Relaxed structures from a DFT study of these cases:
- atomic H on the Ni-terminated δ-Ni2Si(100) surface; axes b < a < c, 1.9 H atoms/nm²
- subsurface interstitial H under the Ni-terminated δ-Ni2Si(100) surface; axes b < a < c, 1.9 H atoms/nm²
- inward diffusion of H at the Ni-terminated δ-Ni2Si(100) surface; axes b < a < c, 1.9 H atoms/nm²
- outward diffusion of H at the Ni-terminated δ-Ni2Si(100) surface; axes b < a < c, 1.9 H atoms/nm²
- the transition state for diffusion of H into the Ni-terminated δ-Ni2Si(100) surface; axes b < a < c, 1.9 H atoms/nm²

They can include metastable forms, forms that only their symmetry keeps from distorting, and reference structures, such as a clean host or a free molecule. Many lattices were held, and may come from another functional. Learned potentials proposed many of the starting structures, and made any amorphous part.

A slab (1 H, 40 Ni and 20 Si atoms), relaxed in rev-vdW-DF2 with the first 24 atoms held:
61
Lattice="7.9554 0 0 -3.4654 6.5672 0 0 0 25.6" pbc="T T F"
Ni 0.833 1.489 5.5
Ni -0.9 4.773 5.5
Ni 3.056 2.662 6.145
Ni 1.323 5.945 6.145
Si 6.811 0.446 6.372
Si 5.078 3.729 6.372
Si 2.833 0.446 6.732
Si 1.101 3.729 6.732
Ni -0.922 2.662 6.958
Ni -2.655 5.945 6.958
Ni 4.811 1.489 7.603
Ni 3.078 4.773 7.603
Ni 1.412 1.794 8.006
Ni -0.321 5.078 8.006
Ni 7.145 0.622 8.652
Ni 5.412 3.905 8.652
Si 3.39 2.838 8.878
Si 1.657 6.122 8.878
Si -0.588 2.838 9.238
Si -2.321 6.122 9.238
Ni 3.167 0.622 9.464
Ni 1.434 3.905 9.464
Ni 5.39 1.794 10.109
Ni 3.657 5.078 10.109
Ni 0.826 1.485 10.529
Ni -0.907 4.769 10.529
Ni 3.054 2.661 11.14
Ni 1.322 5.944 11.14
Si 6.814 0.447 11.382
Si 5.081 3.732 11.382
Si 2.83 0.444 11.749
Si 1.096 3.727 11.749
Ni -0.914 2.666 12.015
Ni -2.645 5.951 12.019
Ni 4.801 1.484 12.581
Ni 3.065 4.766 12.581
Ni 1.411 1.793 13.033
Ni -0.322 5.079 13.033
Ni 7.158 0.626 13.636
Ni 5.423 3.914 13.636
Si 3.408 2.845 13.9
Si 1.673 6.134 13.901
Si -0.612 2.826 14.321
Si -2.34 6.112 14.331
Ni 3.146 0.611 14.466
Ni 1.419 3.898 14.467
Ni 5.384 1.792 15.03
Ni 3.632 5.065 15.024
Ni 0.841 1.537 15.578
Ni -0.856 4.752 15.578
Ni 3.024 2.624 16.122
Ni 1.273 5.942 16.123
Si 6.735 0.395 16.672
Si 4.993 3.696 16.671
Ni -2.665 5.94 16.734
Si 2.834 0.447 16.804
Si 1.076 3.717 16.803
Ni -0.964 2.64 16.921
Ni 3.05 4.758 17.38
Ni 4.838 1.504 17.475
H 6.132 2.188 18.254

A slab (1 H, 40 Ni and 20 Si atoms), relaxed in rev-vdW-DF2 with the first 24 atoms held:
61
Lattice="7.9554 0 0 -3.4654 6.5672 0 0 0 25.6" pbc="T T F"
Ni 0.833 1.489 5.5
Ni -0.9 4.773 5.5
Ni 3.056 2.662 6.145
Ni 1.323 5.945 6.145
Si 6.811 0.446 6.372
Si 5.078 3.729 6.372
Si 2.833 0.446 6.732
Si 1.101 3.729 6.732
Ni -0.922 2.662 6.958
Ni -2.655 5.945 6.958
Ni 4.811 1.489 7.603
Ni 3.078 4.773 7.603
Ni 1.412 1.794 8.006
Ni -0.321 5.078 8.006
Ni 7.145 0.622 8.652
Ni 5.412 3.905 8.652
Si 3.39 2.838 8.878
Si 1.657 6.122 8.878
Si -0.588 2.838 9.238
Si -2.321 6.122 9.238
Ni 3.167 0.622 9.464
Ni 1.434 3.905 9.464
Ni 5.39 1.794 10.109
Ni 3.657 5.078 10.109
Ni 0.827 1.485 10.524
Ni -0.906 4.77 10.524
Ni 3.058 2.66 11.138
Ni 1.323 5.948 11.138
Si 6.812 0.447 11.385
Si 5.08 3.73 11.386
Si 1.098 3.728 11.746
Si 2.834 0.446 11.755
Ni -0.914 2.666 12.016
Ni -2.647 5.95 12.013
Ni 4.8 1.484 12.603
Ni 3.056 4.762 12.588
Ni 1.407 1.797 13.015
Ni -0.321 5.073 13.016
Ni 7.139 0.62 13.634
Ni 5.407 3.903 13.635
Si 3.391 2.849 13.931
Si 1.667 6.118 13.932
Si -0.639 2.812 14.336
Si -2.371 6.096 14.327
Ni 3.148 0.613 14.454
Ni 1.384 3.88 14.504
Ni 3.603 5.05 15.041
Ni 5.374 1.786 15.092
Ni 0.872 1.497 15.513
Ni -0.873 4.803 15.514
Ni 2.982 2.625 16.151
Ni 1.25 5.907 16.153
Ni -2.717 5.915 16.725
Si 2.777 0.418 16.79
Si 6.696 0.398 16.827
Ni -0.964 2.641 16.8
Si 4.974 3.664 16.821
Si 1.067 3.713 16.865
Ni 3.037 4.751 17.421
Ni 4.729 1.449 17.457
H -0.041 3.136 18.025

A slab (1 H, 40 Ni and 20 Si atoms), relaxed in rev-vdW-DF2 with the first 24 atoms held:
61
Lattice="7.9554 0 0 -3.4654 6.5672 0 0 0 25.6" pbc="T T F"
Ni 0.833 1.489 5.5
Ni -0.9 4.773 5.5
Ni 3.056 2.662 6.145
Ni 1.323 5.945 6.145
Si 6.811 0.446 6.372
Si 5.078 3.729 6.372
Si 2.833 0.446 6.732
Si 1.101 3.729 6.732
Ni -0.922 2.662 6.958
Ni -2.655 5.945 6.958
Ni 4.811 1.489 7.603
Ni 3.078 4.773 7.603
Ni 1.412 1.794 8.006
Ni -0.321 5.078 8.006
Ni 7.145 0.622 8.652
Ni 5.412 3.905 8.652
Si 3.39 2.838 8.878
Si 1.657 6.122 8.878
Si -0.588 2.838 9.238
Si -2.321 6.122 9.238
Ni 3.167 0.622 9.464
Ni 1.434 3.905 9.464
Ni 5.39 1.794 10.109
Ni 3.657 5.078 10.109
Ni 0.818 1.481 10.534
Ni -0.913 4.765 10.534
Ni 3.053 2.661 11.131
Ni 1.32 5.944 11.138
Si 6.807 0.444 11.4
Si 5.078 3.73 11.388
Si 2.823 0.444 11.746
Si 1.093 3.723 11.746
Ni -0.915 2.661 12.028
Ni -2.652 5.952 12.028
Ni 4.784 1.487 12.585
Ni 3.061 4.752 12.586
Ni 1.416 1.797 13.036
Ni -0.324 5.077 13.025
Ni 5.415 3.907 13.638
Ni 7.154 0.627 13.663
Si 1.669 6.129 13.896
Si 3.41 2.849 13.951
Si -0.639 2.828 14.343
Si -2.358 6.086 14.343
Ni 3.134 0.61 14.473
Ni 1.406 3.887 14.473
Ni 5.342 1.781 15.047
Ni 3.619 5.047 15.048
Ni 0.858 1.503 15.578
Ni -0.847 4.801 15.551
Ni 1.261 5.914 16.109
Ni 3.029 2.649 16.188
Si 6.818 0.45 16.592
Si 2.763 0.443 16.776
Ni -1.007 2.689 16.767
Si 1.058 3.674 16.774
Ni -2.681 5.861 16.768
Si 4.908 3.64 17.002
Ni 4.802 1.337 17.448
Ni 2.947 4.853 17.448
H 1.727 6.159 17.792

A slab (1 H, 40 Ni and 20 Si atoms), relaxed in rev-vdW-DF2 with the first 24 atoms held:
61
Lattice="7.9554 0 0 -3.4654 6.5672 0 0 0 25.6" pbc="T T F"
Ni 0.833 1.489 5.5
Ni -0.9 4.773 5.5
Ni 3.056 2.662 6.145
Ni 1.323 5.945 6.145
Si 6.811 0.446 6.372
Si 5.078 3.729 6.372
Si 2.833 0.446 6.732
Si 1.101 3.729 6.732
Ni -0.922 2.662 6.958
Ni -2.655 5.945 6.958
Ni 4.811 1.489 7.603
Ni 3.078 4.773 7.603
Ni 1.412 1.794 8.006
Ni -0.321 5.078 8.006
Ni 7.145 0.622 8.652
Ni 5.412 3.905 8.652
Si 3.39 2.838 8.878
Si 1.657 6.122 8.878
Si -0.588 2.838 9.238
Si -2.321 6.122 9.238
Ni 3.167 0.622 9.464
Ni 1.434 3.905 9.464
Ni 5.39 1.794 10.109
Ni 3.657 5.078 10.109
Ni 0.82 1.482 10.537
Ni -0.913 4.765 10.537
Ni 3.053 2.659 11.135
Ni 1.317 5.945 11.133
Si 6.809 0.446 11.391
Si 5.076 3.729 11.394
Si 1.087 3.724 11.743
Si 2.822 0.441 11.751
Ni -0.917 2.668 12.033
Ni -2.65 5.95 12.032
Ni 4.794 1.477 12.578
Ni 3.045 4.758 12.575
Ni 1.413 1.805 13.04
Ni -0.314 5.078 13.042
Ni 7.152 0.633 13.64
Ni 5.418 3.913 13.645
Si 3.409 2.84 13.906
Si 1.67 6.14 13.92
Si -0.643 2.814 14.358
Si -2.346 6.114 14.351
Ni 3.136 0.609 14.484
Ni 1.39 3.886 14.516
Ni 5.33 1.768 15.049
Ni 3.634 5.091 14.995
Ni 0.852 1.508 15.588
Ni -0.881 4.781 15.59
H 2.512 4.351 15.919
Ni 3 2.636 16.146
Ni 1.256 5.914 16.154
Si 2.766 0.416 16.799
Ni -1.017 2.61 16.758
Ni -2.731 5.911 16.775
Si 6.693 0.386 16.93
Si 0.963 3.67 16.947
Si 4.976 3.676 16.956
Ni 4.72 1.447 17.448
Ni 2.988 4.728 17.474

A slab (1 H, 40 Ni and 20 Si atoms), relaxed in rev-vdW-DF2 with the first 24 atoms held:
61
Lattice="7.9554 0 0 -3.4654 6.5672 0 0 0 25.6" pbc="T T F"
Ni 0.833 1.489 5.5
Ni -0.9 4.773 5.5
Ni 3.056 2.662 6.145
Ni 1.323 5.945 6.145
Si 6.811 0.446 6.372
Si 5.078 3.729 6.372
Si 2.833 0.446 6.732
Si 1.101 3.729 6.732
Ni -0.922 2.662 6.958
Ni -2.655 5.945 6.958
Ni 4.811 1.489 7.603
Ni 3.078 4.773 7.603
Ni 1.412 1.794 8.006
Ni -0.321 5.078 8.006
Ni 7.145 0.622 8.652
Ni 5.412 3.905 8.652
Si 3.39 2.838 8.878
Si 1.657 6.122 8.878
Si -0.588 2.838 9.238
Si -2.321 6.122 9.238
Ni 3.167 0.622 9.464
Ni 1.434 3.905 9.464
Ni 5.39 1.794 10.109
Ni 3.657 5.078 10.109
Ni 0.821 1.482 10.536
Ni -0.915 4.766 10.536
Ni 3.05 2.661 11.125
Ni 1.322 5.945 11.143
Si 6.812 0.445 11.381
Si 5.077 3.73 11.402
Si 1.095 3.722 11.748
Si 2.823 0.445 11.752
Ni -0.914 2.665 12.035
Ni -2.644 5.951 12.04
Ni 4.777 1.499 12.573
Ni 3.07 4.748 12.581
Ni 1.411 1.8 13.04
Ni -0.319 5.074 13.023
Ni 7.167 0.626 13.62
Ni 5.42 3.912 13.66
Si 1.662 6.117 13.884
Si 3.417 2.864 13.963
Si -0.629 2.828 14.364
Si -2.375 6.092 14.378
Ni 3.122 0.624 14.465
Ni 1.413 3.878 14.484
Ni 5.399 1.687 14.975
Ni 3.568 5.106 15.045
Ni -0.801 4.839 15.521
Ni 0.812 1.496 15.634
Ni 1.302 5.956 16.116
H 4.652 2.493 16.192
Ni 2.989 2.672 16.202
Si 2.788 0.41 16.794
Si 6.778 0.446 16.81
Ni -1.057 2.756 16.793
Si 1.023 3.758 16.803
Ni -2.682 5.821 16.771
Ni 4.783 1.461 17.462
Ni 2.999 4.81 17.472
Si 4.969 3.74 17.625

A slab (1 H, 40 Ni and 20 Si atoms), relaxed in rev-vdW-DF2 with the first 24 atoms held:
61
Lattice="7.9554 0 0 -3.4654 6.5672 0 0 0 25.6" pbc="T T F"
Ni 0.833 1.489 5.5
Ni -0.9 4.773 5.5
Ni 3.056 2.662 6.145
Ni 1.323 5.945 6.145
Si 6.811 0.446 6.372
Si 5.078 3.729 6.372
Si 2.833 0.446 6.732
Si 1.101 3.729 6.732
Ni -0.922 2.662 6.958
Ni -2.655 5.945 6.958
Ni 4.811 1.489 7.603
Ni 3.078 4.773 7.603
Ni 1.412 1.794 8.006
Ni -0.321 5.078 8.006
Ni 7.145 0.622 8.652
Ni 5.412 3.905 8.652
Si 3.39 2.838 8.878
Si 1.657 6.122 8.878
Si -0.588 2.838 9.238
Si -2.321 6.122 9.238
Ni 3.167 0.622 9.464
Ni 1.434 3.905 9.464
Ni 5.39 1.794 10.109
Ni 3.657 5.078 10.109
Ni 0.814 1.48 10.539
Ni -0.915 4.764 10.538
Ni 3.046 2.659 11.139
Ni 1.314 5.942 11.138
Si 6.803 0.453 11.386
Si 5.082 3.718 11.371
Si 2.826 0.443 11.743
Si 1.06 3.709 11.735
Ni -2.65 5.949 12.036
Ni -0.926 2.663 12.054
Ni 4.795 1.484 12.589
Ni 3.013 4.745 12.564
Ni 1.421 1.785 13.044
Ni -0.321 5.094 13.046
H 4.242 5.277 13.525
Ni 7.173 0.635 13.665
Ni 5.426 3.924 13.656
Si 3.403 2.83 13.924
Si 1.67 6.145 13.927
Si -0.612 2.831 14.367
Si -2.255 6.165 14.422
Ni 3.193 0.634 14.499
Ni 1.42 3.901 14.476
Ni 5.378 1.796 15.064
Ni 3.629 5.074 15.065
Ni 0.9 1.549 15.606
Ni -0.822 4.8 15.603
Ni 3.051 2.664 16.147
Ni 1.316 5.945 16.149
Si 2.834 0.451 16.825
Ni -0.94 2.656 16.786
Si 1.104 3.734 16.811
Ni -2.675 5.941 16.768
Si 6.739 0.414 16.88
Si 5.01 3.696 16.882
Ni 4.784 1.479 17.459
Ni 3.054 4.764 17.458

A slab (1 H, 40 Ni and 20 Si atoms), relaxed in rev-vdW-DF2 with the first 24 atoms held:
61
Lattice="7.9554 0 0 -3.4654 6.5672 0 0 0 25.6" pbc="T T F"
Ni 0.833 1.489 5.5
Ni -0.9 4.773 5.5
Ni 3.056 2.662 6.145
Ni 1.323 5.945 6.145
Si 6.811 0.446 6.372
Si 5.078 3.729 6.372
Si 2.833 0.446 6.732
Si 1.101 3.729 6.732
Ni -0.922 2.662 6.958
Ni -2.655 5.945 6.958
Ni 4.811 1.489 7.603
Ni 3.078 4.773 7.603
Ni 1.412 1.794 8.006
Ni -0.321 5.078 8.006
Ni 7.145 0.622 8.652
Ni 5.412 3.905 8.652
Si 3.39 2.838 8.878
Si 1.657 6.122 8.878
Si -0.588 2.838 9.238
Si -2.321 6.122 9.238
Ni 3.167 0.622 9.464
Ni 1.434 3.905 9.464
Ni 5.39 1.794 10.109
Ni 3.657 5.078 10.109
Ni 0.806 1.476 10.537
Ni -0.9 4.775 10.523
Ni 3.015 2.636 11.122
Ni 1.334 5.949 11.141
Si 6.815 0.447 11.408
Si 4.975 3.677 11.37
Si 2.849 0.463 11.758
Si 1.135 3.732 11.762
Ni -0.899 2.682 12.042
Ni -2.63 5.947 12.034
H -1.392 4.409 12.155
Ni 4.808 1.494 12.594
Ni 3.085 4.765 12.596
Ni 1.43 1.802 13.049
Ni -0.248 5.122 13.076
Ni 7.192 0.645 13.657
Ni 5.454 3.923 13.656
Si 3.437 2.86 13.944
Si 1.736 6.161 13.965
Si -0.596 2.815 14.4
Si -2.338 6.12 14.388
Ni 3.169 0.622 14.485
Ni 1.437 3.904 14.482
Ni 5.377 1.791 15.067
Ni 3.652 5.065 15.066
Ni 0.913 1.525 15.611
Ni -0.837 4.802 15.603
Ni 3.047 2.653 16.153
Ni 1.306 5.932 16.162
Si 2.833 0.443 16.817
Ni -0.935 2.644 16.793
Si 1.102 3.723 16.815
Ni -2.674 5.937 16.789
Si 6.734 0.401 16.882
Si 5.012 3.69 16.866
Ni 4.783 1.474 17.46
Ni 3.054 4.751 17.459

A slab (1 H, 40 Ni and 20 Si atoms), relaxed in rev-vdW-DF2 with the first 24 atoms held:
61
Lattice="7.9554 0 0 -3.4654 6.5672 0 0 0 25.6" pbc="T T F"
Ni 0.833 1.489 5.5
Ni -0.9 4.773 5.5
Ni 3.056 2.662 6.145
Ni 1.323 5.945 6.145
Si 6.811 0.446 6.372
Si 5.078 3.729 6.372
Si 2.833 0.446 6.732
Si 1.101 3.729 6.732
Ni -0.922 2.662 6.958
Ni -2.655 5.945 6.958
Ni 4.811 1.489 7.603
Ni 3.078 4.773 7.603
Ni 1.412 1.794 8.006
Ni -0.321 5.078 8.006
Ni 7.145 0.622 8.652
Ni 5.412 3.905 8.652
Si 3.39 2.838 8.878
Si 1.657 6.122 8.878
Si -0.588 2.838 9.238
Si -2.321 6.122 9.238
Ni 3.167 0.622 9.464
Ni 1.434 3.905 9.464
Ni 5.39 1.794 10.109
Ni 3.657 5.078 10.109
Ni 0.79 1.463 10.554
Ni -0.958 4.761 10.555
Ni 3.033 2.64 11.097
Ni 1.317 5.935 11.15
Si 6.792 0.427 11.426
Si 5.052 3.712 11.44
Si 0.975 3.716 11.65
Si 2.817 0.42 11.758
Ni -0.949 2.637 12.075
Ni -2.656 5.938 12.072
Ni 4.751 1.481 12.633
H 2.449 3.122 12.631
Ni 3.051 4.716 12.627
Ni 1.437 1.809 13.073
Ni -0.274 5.062 13.07
Ni 7.177 0.613 13.67
Ni 5.457 3.91 13.697
Si 1.687 6.115 13.96
Si 3.537 2.859 14.224
Si -0.588 2.813 14.387
Si -2.337 6.101 14.393
Ni 3.152 0.611 14.541
Ni 1.443 3.869 14.602
Ni 5.425 1.718 15.102
Ni 3.638 5.078 15.104
Ni 0.864 1.486 15.648
Ni -0.812 4.807 15.603
Ni 1.322 5.93 16.182
Ni 2.964 2.6 16.349
Ni -0.969 2.676 16.806
Ni -2.662 5.876 16.808
Si 2.839 0.374 16.885
Si 6.775 0.413 16.885
Si 1.055 3.754 16.913
Si 4.95 3.648 16.988
Ni 4.8 1.424 17.513
Ni 3.03 4.781 17.52

A slab (1 H, 40 Ni and 20 Si atoms), relaxed in rev-vdW-DF2 with the first 24 atoms held:
61
Lattice="7.9554 0 0 -3.4654 6.5672 0 0 0 25.6" pbc="T T F"
Ni 0.833 1.489 5.5
Ni -0.9 4.773 5.5
Ni 3.056 2.662 6.145
Ni 1.323 5.945 6.145
Si 6.811 0.446 6.372
Si 5.078 3.729 6.372
Si 2.833 0.446 6.732
Si 1.101 3.729 6.732
Ni -0.922 2.662 6.958
Ni -2.655 5.945 6.958
Ni 4.811 1.489 7.603
Ni 3.078 4.773 7.603
Ni 1.412 1.794 8.006
Ni -0.321 5.078 8.006
Ni 7.145 0.622 8.652
Ni 5.412 3.905 8.652
Si 3.39 2.838 8.878
Si 1.657 6.122 8.878
Si -0.588 2.838 9.238
Si -2.321 6.122 9.238
Ni 3.167 0.622 9.464
Ni 1.434 3.905 9.464
Ni 5.39 1.794 10.109
Ni 3.657 5.078 10.109
Ni 0.801 1.472 10.548
Ni -0.867 4.79 10.526
Ni 3.026 2.647 11.091
Ni 1.324 5.946 11.163
Si 5.157 3.77 11.292
Si 6.796 0.437 11.413
Si 2.801 0.431 11.754
Si 1.067 3.712 11.752
Ni -0.938 2.653 12.048
Ni -2.67 5.937 12.047
H 3.8 3.086 12.417
Ni 4.722 1.497 12.63
Ni 3.032 4.699 12.629
Ni -0.336 5.07 13.047
Ni 1.409 1.795 13.067
Ni 7.132 0.615 13.663
Ni 5.398 3.898 13.659
Si 1.647 6.118 13.926
Si 3.407 2.847 14.249
Si -0.657 2.805 14.374
Si -2.387 6.083 14.374
Ni 3.106 0.592 14.537
Ni 1.375 3.873 14.538
Ni 5.344 1.741 15.093
Ni 3.587 5.072 15.094
Ni 0.813 1.478 15.626
Ni -0.853 4.797 15.581
Ni 1.283 5.925 16.146
Ni 2.902 2.581 16.381
Ni -1.021 2.672 16.79
Ni -2.702 5.858 16.791
Si 2.8 0.348 16.881
Si 6.738 0.407 16.856
Si 1 3.757 16.881
Si 4.891 3.631 17.004
Ni 4.762 1.399 17.506
Ni 2.975 4.784 17.506

A slab (1 H, 40 Ni and 20 Si atoms), relaxed in rev-vdW-DF2 with the first 24 atoms held:
61
Lattice="7.9554 0 0 -3.4654 6.5672 0 0 0 25.6" pbc="T T F"
Ni 0.833 1.489 5.5
Ni -0.9 4.773 5.5
Ni 3.056 2.662 6.145
Ni 1.323 5.945 6.145
Si 6.811 0.446 6.372
Si 5.078 3.729 6.372
Si 2.833 0.446 6.732
Si 1.101 3.729 6.732
Ni -0.922 2.662 6.958
Ni -2.655 5.945 6.958
Ni 4.811 1.489 7.603
Ni 3.078 4.773 7.603
Ni 1.412 1.794 8.006
Ni -0.321 5.078 8.006
Ni 7.145 0.622 8.652
Ni 5.412 3.905 8.652
Si 3.39 2.838 8.878
Si 1.657 6.122 8.878
Si -0.588 2.838 9.238
Si -2.321 6.122 9.238
Ni 3.167 0.622 9.464
Ni 1.434 3.905 9.464
Ni 5.39 1.794 10.109
Ni 3.657 5.078 10.109
Ni 0.82 1.482 10.534
Ni -0.915 4.764 10.533
Ni 3.052 2.66 11.127
Ni 1.322 5.945 11.144
Si 6.81 0.445 11.389
Si 5.079 3.729 11.397
Si 2.821 0.447 11.749
Si 1.095 3.718 11.749
Ni -0.914 2.661 12.034
Ni -2.651 5.952 12.034
Ni 4.78 1.499 12.582
Ni 3.069 4.741 12.582
Ni 1.401 1.789 13.042
Ni -0.323 5.077 13.01
Ni 7.14 0.619 13.641
Ni 5.422 3.91 13.652
Si 1.653 6.119 13.874
Si 3.429 2.859 13.979
Si -0.649 2.801 14.363
Si -2.385 6.092 14.363
Ni 3.115 0.622 14.462
Ni 1.405 3.862 14.462
Ni 5.34 1.729 15.042
Ni 3.576 5.073 15.042
Ni -0.779 4.835 15.473
Ni 0.793 1.467 15.657
Ni 1.305 5.935 16.079
Ni 3.023 2.644 16.197
Si 2.797 0.419 16.773
Si 6.796 0.438 16.776
Ni -1.081 2.753 16.778
Si 1.059 3.714 16.774
Ni -2.669 5.762 16.778
H -1.568 4.42 16.912
Si 4.753 3.556 17.414
Ni 4.792 1.35 17.467
Ni 2.953 4.835 17.466

A slab (1 H, 40 Ni and 20 Si atoms), relaxed in rev-vdW-DF2 with the first 24 atoms held:
61
Lattice="7.9554 0 0 -3.4654 6.5672 0 0 0 25.6" pbc="T T F"
Ni 0.833 1.489 5.5
Ni -0.9 4.773 5.5
Ni 3.056 2.662 6.145
Ni 1.323 5.945 6.145
Si 6.811 0.446 6.372
Si 5.078 3.729 6.372
Si 2.833 0.446 6.732
Si 1.101 3.729 6.732
Ni -0.922 2.662 6.958
Ni -2.655 5.945 6.958
Ni 4.811 1.489 7.603
Ni 3.078 4.773 7.603
Ni 1.412 1.794 8.006
Ni -0.321 5.078 8.006
Ni 7.145 0.622 8.652
Ni 5.412 3.905 8.652
Si 3.39 2.838 8.878
Si 1.657 6.122 8.878
Si -0.588 2.838 9.238
Si -2.321 6.122 9.238
Ni 3.167 0.622 9.464
Ni 1.434 3.905 9.464
Ni 5.39 1.794 10.109
Ni 3.657 5.078 10.109
Ni 0.809 1.472 10.541
Ni -0.919 4.762 10.541
Ni 3.045 2.654 11.139
Ni 1.313 5.938 11.133
Si 6.808 0.433 11.399
Si 5.068 3.736 11.372
Si 2.792 0.421 11.736
Si 1.09 3.724 11.742
Ni -0.918 2.662 12.04
Ni -2.657 5.937 12.06
Ni 4.748 1.436 12.564
Ni 3.056 4.763 12.589
Ni 1.403 1.804 13.043
Ni -0.314 5.066 13.048
H 5.816 2.225 13.545
Ni 7.173 0.629 13.674
Ni 5.421 3.903 13.656
Si 3.375 2.848 13.919
Si 1.683 6.118 13.941
Si -0.526 2.855 14.423
Si -2.346 6.1 14.378
Ni 3.147 0.604 14.48
Ni 1.446 3.916 14.502
Ni 5.361 1.758 15.07
Ni 3.645 5.056 15.069
Ni 0.919 1.508 15.604
Ni -0.85 4.806 15.607
Ni 3.052 2.65 16.14
Ni 1.305 5.928 16.159
Si 2.827 0.439 16.813
Ni -0.945 2.63 16.771
Si 1.096 3.71 16.825
Ni -2.684 5.934 16.79
Si 6.723 0.389 16.909
Si 5.01 3.688 16.881
Ni 4.773 1.471 17.462
Ni 3.045 4.737 17.463

A slab (1 H, 40 Ni and 20 Si atoms), relaxed in rev-vdW-DF2 with the first 24 atoms held:
61
Lattice="7.9554 0 0 -3.4654 6.5672 0 0 0 25.6" pbc="T T F"
Ni 0.833 1.489 5.5
Ni -0.9 4.773 5.5
Ni 3.056 2.662 6.145
Ni 1.323 5.945 6.145
Si 6.811 0.446 6.372
Si 5.078 3.729 6.372
Si 2.833 0.446 6.732
Si 1.101 3.729 6.732
Ni -0.922 2.662 6.958
Ni -2.655 5.945 6.958
Ni 4.811 1.489 7.603
Ni 3.078 4.773 7.603
Ni 1.412 1.794 8.006
Ni -0.321 5.078 8.006
Ni 7.145 0.622 8.652
Ni 5.412 3.905 8.652
Si 3.39 2.838 8.878
Si 1.657 6.122 8.878
Si -0.588 2.838 9.238
Si -2.321 6.122 9.238
Ni 3.167 0.622 9.464
Ni 1.434 3.905 9.464
Ni 5.39 1.794 10.109
Ni 3.657 5.078 10.109
Ni 0.807 1.475 10.534
Ni -0.923 4.76 10.536
Ni 3.039 2.654 11.142
Ni 1.315 5.941 11.134
Si 6.809 0.445 11.403
Si 5.07 3.726 11.401
Si 2.814 0.43 11.743
Si 1.076 3.724 11.743
Ni -0.928 2.667 12.051
Ni -2.654 5.94 12.054
Ni 4.793 1.469 12.574
Ni 3.052 4.773 12.575
Ni 1.363 1.771 13.019
Ni -0.334 5.07 13.036
Ni 7.152 0.631 13.665
Ni 5.394 3.899 13.676
Si 3.329 2.81 13.787
Si 1.669 6.13 13.91
Ni 3.137 0.614 14.448
Si -0.627 2.824 14.378
Si -2.361 6.098 14.381
Ni 1.413 3.889 14.452
Ni 5.366 1.752 15.047
Ni 3.596 5.099 15.048
H 4.535 3.334 15.29
Ni 0.925 1.538 15.605
Ni -0.814 4.818 15.577
Ni 3.135 2.705 16.1
Ni 1.304 5.937 16.128
Si 6.753 0.415 16.799
Si 2.834 0.47 16.776
Ni -0.95 2.672 16.781
Si 1.121 3.718 16.778
Ni -2.664 5.914 16.777
Si 5.038 3.707 17.284
Ni 4.8 1.45 17.471
Ni 3.042 4.785 17.467
